Relaxed structures: Fm-3m TiN(100) on C2/m Ga4GeO8(20-1)

5 cells of TiN(100) on 2 of Ga4GeO8(20-1), with [011] along [010]; the film is strained by +3.1% and +0.5% in the plane and −0.5% along its normal. The learned potential PET-MAD placed the film on the substrate, for up to three pairs of terminations. DFT then relaxed up to 6 Å on each side of the interface, with the rest of the substrate held and the rest of the film rigid, and the same atoms of each slab alone.

The interface (24 Ga, 6 Ge, 30 N, 48 O and 30 Ti atoms), relaxed in r2SCAN+rVV10:
138
Lattice="3.0071 0 0 0 15.4353 0 0 0 44.8" pbc="T T F"
O 3.007 1.101 6.786
O 1.503 8.819 6.786
Ga 1.504 0.914 7.664
Ga 0 8.632 7.664
O 3.004 7.093 8.815
O 1.501 14.811 8.815
O 1.503 2.364 9.019
O 3.007 10.081 9.019
O 1.502 4.853 9.139
O 3.005 12.57 9.139
Ga 3.005 3.654 9.24
Ga 1.501 11.372 9.24
Ge 1.501 6.587 9.877
Ge 3.004 14.305 9.877
O 3.005 0.536 10.701
O 1.502 8.254 10.701
Ga 1.501 1.663 10.963
O 3.005 6.036 11.04
Ga 3.005 9.381 10.963
O 1.502 13.754 11.04
O 0 3.112 11.107
O 1.504 10.83 11.107
Ga 0 4.625 12.216
Ga 1.504 12.343 12.216
O 1.504 1.536 12.905
O 0 9.254 12.905
O 1.504 4.574 13.237
O 0 12.291 13.237
Ga 0 1.448 13.93
Ga 1.504 9.165 13.93
O 1.504 7.622 14.941
O 0 15.339 14.941
O 0 2.938 15.068
O 1.504 10.656 15.068
Ga 1.504 4.31 15.163
Ga 0 12.027 15.163
O 0 5.459 15.481
O 1.504 13.177 15.481
Ge 0 7.182 16.105
Ge 1.504 14.899 16.105
O 1.504 1.186 16.728
O 0 8.904 16.728
Ga 0 2.336 17.046
Ga 1.504 10.054 17.046
O 1.504 3.707 17.141
O 0 11.425 17.141
O 1.504 6.741 17.269
O 0 14.459 17.269
Ga 1.504 5.198 18.279
Ga 0 12.916 18.279
O 0 2.072 18.972
O 1.504 9.79 18.972
O 0 5.11 19.305
O 1.504 12.827 19.305
Ga 1.503 1.998 19.965
Ga 0.001 9.69 20.011
O 1.444 0.552 21.097
O 1.544 3.506 21.091
Ga 0.063 4.953 21.221
O 2.971 11.198 21.187
Ga 1.437 12.636 21.229
O 0.056 8.305 21.252
O 2.931 13.755 21.529
O 1.574 6.073 21.561
Ge 2.91 0.033 22.245
Ge 1.582 7.745 22.382
Ga 1.508 2.926 22.94
O 2.969 1.751 23.014
Ga 3.007 10.658 23.077
O 0.107 4.241 23.165
O 1.539 9.47 23.176
O 1.384 12.006 23.346
O 1.371 14.998 23.332
O 0.126 7.196 23.515
Ga 0.319 5.593 24.476
Ga 1.165 13.527 24.462
O 1.832 5.21 25.403
O 2.659 13.696 25.439
N 0.798 0.202 27.465
N 0.7 3.274 27.454
Ti 2.096 4.844 27.493
N 0.671 6.428 27.533
N 0.748 9.458 27.48
N 0.824 12.488 27.549
Ti 2.404 14.067 27.5
Ti 2.255 1.734 27.599
Ti 2.241 7.947 27.638
Ti 2.262 10.975 27.64
N 2.207 4.83 29.549
Ti 0.785 0.148 29.591
N 2.252 1.739 29.552
Ti 0.712 3.329 29.585
Ti 0.702 6.335 29.61
N 2.233 7.91 29.59
Ti 0.748 9.458 29.637
N 2.27 11.002 29.593
Ti 0.793 12.577 29.619
N 2.296 14.084 29.558
N 0.759 0.2 31.698
Ti 2.252 1.74 31.655
N 0.738 3.279 31.695
Ti 2.232 4.814 31.66
N 0.735 6.366 31.708
Ti 2.243 7.921 31.673
N 0.748 9.456 31.721
Ti 2.26 10.991 31.677
N 0.761 12.546 31.712
Ti 2.272 14.099 31.664
Ti 0.748 0.196 33.795
N 2.254 1.738 33.769
Ti 0.748 3.283 33.795
N 2.254 4.825 33.769
Ti 0.748 6.37 33.795
N 2.254 7.913 33.769
Ti 0.748 9.457 33.795
N 2.254 11 33.769
Ti 0.748 12.544 33.795
N 2.254 14.087 33.769
N 0.75 0.194 35.885
Ti 2.252 1.737 35.865
N 0.75 3.281 35.885
Ti 2.252 4.825 35.865
N 0.75 6.368 35.885
Ti 2.252 7.912 35.865
N 0.75 9.456 35.885
Ti 2.252 10.999 35.865
N 0.75 12.543 35.885
Ti 2.252 14.086 35.865
Ti 0.75 0.193 37.848
Ti 0.75 3.28 37.848
Ti 0.75 6.367 37.848
Ti 0.75 9.455 37.848
Ti 0.75 12.542 37.848
N 2.256 1.739 38.011
N 2.256 4.826 38.011
N 2.256 7.913 38.011
N 2.256 11 38.011
N 2.256 14.087 38.011

The strained slab of Fm-3m TiN(100) alone (30 N and 30 Ti atoms), relaxed in r2SCAN+rVV10:
60
Lattice="3.0071 0 0 0 15.4353 0 0 0 24" pbc="T T F"
N 0.749 0.195 6.724
N 0.749 3.282 6.724
N 0.749 6.369 6.724
N 0.749 9.456 6.724
N 0.749 12.544 6.724
Ti 2.253 1.738 6.884
Ti 2.252 4.825 6.884
Ti 2.253 7.913 6.884
Ti 2.252 10.999 6.884
Ti 2.252 14.087 6.884
N 2.253 1.739 8.845
N 2.253 4.826 8.845
N 2.253 7.913 8.845
N 2.253 11 8.845
N 2.253 14.087 8.845
Ti 0.749 0.195 8.879
Ti 0.749 3.283 8.879
Ti 0.749 6.369 8.879
Ti 0.749 9.457 8.879
Ti 0.749 12.544 8.879
Ti 2.253 1.739 10.93
Ti 2.253 4.826 10.93
Ti 2.252 7.913 10.93
Ti 2.253 11 10.93
Ti 2.253 14.088 10.93
N 0.749 0.195 10.978
N 0.749 3.282 10.978
N 0.749 6.37 10.978
N 0.749 9.457 10.978
N 0.749 12.544 10.978
N 2.254 1.739 13.037
N 2.254 4.826 13.037
N 2.254 7.913 13.037
N 2.254 11 13.037
N 2.254 14.087 13.037
Ti 0.748 0.196 13.063
Ti 0.748 3.283 13.063
Ti 0.748 6.37 13.063
Ti 0.748 9.457 13.063
Ti 0.748 12.544 13.063
Ti 2.253 1.738 15.133
Ti 2.253 4.825 15.133
Ti 2.253 7.912 15.133
Ti 2.253 10.999 15.133
Ti 2.253 14.086 15.133
N 0.751 0.195 15.153
N 0.751 3.282 15.153
N 0.751 6.369 15.153
N 0.751 9.456 15.153
N 0.751 12.543 15.153
Ti 0.751 0.194 17.116
Ti 0.751 3.281 17.116
Ti 0.751 6.368 17.116
Ti 0.751 9.455 17.116
Ti 0.751 12.542 17.116
N 2.256 1.74 17.279
N 2.256 4.827 17.279
N 2.256 7.914 17.279
N 2.256 11.001 17.279
N 2.256 14.088 17.279
